Relaxed structures from a DFT study of C on Si's site next to Ge on Si's site in SiO2 (P3221)

They can include metastable forms, forms that only their symmetry keeps from distorting, and reference structures, such as a clean host or a free molecule. Many lattices were held, and may come from another functional. Learned potentials proposed many of the starting structures, and made any amorphous part.

A supercell with the defect (1 C, 1 Ge, 96 O and 46 Si atoms, charge +1, net moment 1 μB), relaxed in HSE06:
144
Lattice="-12.2981 4.2602 0 -2.4596 -12.7805 0 7.3788 4.2602 10.8321" pbc="T T T"
Si -6.104 -10.496 0.008
Ge -13.51 -6.306 0
Si -6.059 -2.031 0.014
Si -8.548 2.276 0.006
Si -1.191 -2.015 0.051
O -4.627 -10.25 0.634
O -2.158 -6.198 0.593
O -7.09 -5.96 0.625
O -11.994 -5.829 0.633
O -9.538 -1.792 0.621
O -4.618 -1.739 0.669
O -12.028 2.494 0.672
O -7.104 2.557 0.661
O -4.662 -6.813 1.119
O -9.573 -6.667 1.148
O -2.231 -11.134 1.246
O -11.984 -2.56 1.155
O -7.075 -2.5 1.174
O -2.191 -2.512 1.218
O -9.555 1.765 1.156
O -4.64 1.817 1.178
Si -3.696 -10.791 1.844
Si -1.138 -6.588 1.799
Si -6.114 -6.515 1.78
Si -11.015 -6.411 1.813
Si -8.537 -2.261 1.797
Si -11.003 2.001 1.817
Si -6.106 2.024 1.811
Si -3.654 -2.26 1.851
O -6.674 -7.903 2.361
O -11.595 -7.794 2.399
O -6.619 0.621 2.405
O -1.654 -7.961 2.464
O -9.039 -3.639 2.459
O -4.208 -3.634 2.484
O 0.789 -3.638 2.472
O -1.81 0.628 2.451
O -1.078 -5.426 2.913
O -3.576 -9.661 2.982
O -6.006 -5.44 2.972
O -10.934 -5.331 3.008
O -3.619 -1.157 3.025
O -8.488 -1.133 2.951
O 1.383 -1.122 2.956
O -6.03 3.099 3.01
Si -7.535 -8.518 3.579
Si -2.611 -8.543 3.632
Si -0.167 -4.28 3.601
Si -7.531 -0.003 3.578
Si -2.68 -0.013 3.648
Si -9.99 4.291 3.588
Si -5.115 -4.281 3.654
Si -9.944 -4.23 3.652
O -8.469 -7.396 4.25
O -3.528 -7.373 4.238
O -1.142 -3.16 4.226
O -8.453 1.133 4.249
O -3.59 1.127 4.322
O 1.365 1.124 4.295
O -6.076 -3.186 4.352
O -10.788 -3.06 4.359
O -6.576 -0.633 4.716
O -1.686 -0.636 4.749
O -8.999 3.659 4.699
O -4.048 3.689 4.683
O -1.688 -9.16 4.796
O -9.005 -4.889 4.782
O -4.164 -4.904 4.798
O 0.759 -4.873 4.788
Si -8.511 -6.282 5.412
Si -3.618 -6.282 5.423
Si -6.084 -1.983 5.432
Si -1.172 -2.026 5.375
Si -8.533 2.277 5.377
Si -3.544 2.335 5.386
Si 1.319 2.252 5.445
Si 1.323 -6.2 5.498
O -7.048 -6.066 6.042
O -4.614 -1.774 6.044
O 0.303 -1.8 5.973
O -7.076 2.503 6.047
O -2.062 2.538 5.976
O 2.789 2.507 6.048
O -2.166 -6.023 6.065
O -9.578 -1.6 6.268
O 2.761 -2.46 6.546
O -4.608 -6.831 6.578
O 0.297 -6.743 6.611
O -2.146 -2.496 6.571
O 0.346 1.768 6.639
O -4.525 1.977 6.614
O -7.052 6.013 6.58
O -7.087 -2.33 6.664
Si -6.063 -6.57 7.212
Si -1.167 -6.504 7.237
Si -3.604 -2.264 7.203
Si 1.287 -2.246 7.163
Si -1.14 2.028 7.202
Si 3.791 2.02 7.212
Si -6.014 2.104 7.177
Si -8.52 -2.164 7.334
O -6.501 0.594 7.665
O -4.098 -3.659 7.843
O -1.722 0.656 7.81
O -1.674 -7.886 7.882
O 0.782 -3.61 7.857
O 3.27 0.651 7.876
O -4.164 4.865 7.895
O 3.299 -7.786 8.009
O -5.984 -5.429 8.348
O 1.328 -1.09 8.286
O 3.878 3.169 8.341
O -1.103 -5.368 8.383
O -3.56 -1.139 8.363
O -6.042 3.117 8.423
O -1.117 3.147 8.364
O 3.853 -5.318 8.617
Si -5.055 -4.284 8.973
Si -0.16 -4.23 9.016
Si -2.624 0.019 8.984
Si 2.332 -0.047 8.98
Si -0.152 4.255 9.027
Si 2.307 -8.501 9.077
Si -5.093 4.261 9.067
C 4.341 -4.526 9.484
O -6.057 -3.117 9.507
O -3.58 1.141 9.637
O 1.343 -7.381 9.709
O 3.735 -3.415 9.68
O -1.089 -3.101 9.687
O -6.038 5.389 9.718
O -1.062 5.404 9.696
O 1.459 1.041 9.767
O 3.307 -0.86 9.992
O -1.668 -0.583 10.134
O 0.789 3.573 10.143
O -4.178 -4.866 10.192
O 0.802 -4.86 10.155
O -6.934 -0.533 10.209
O -4.166 3.627 10.223
O 5.67 3.628 10.239
Si 3.762 -2.138 10.817
Si -1.169 -1.951 10.815
Si -3.62 2.237 10.824
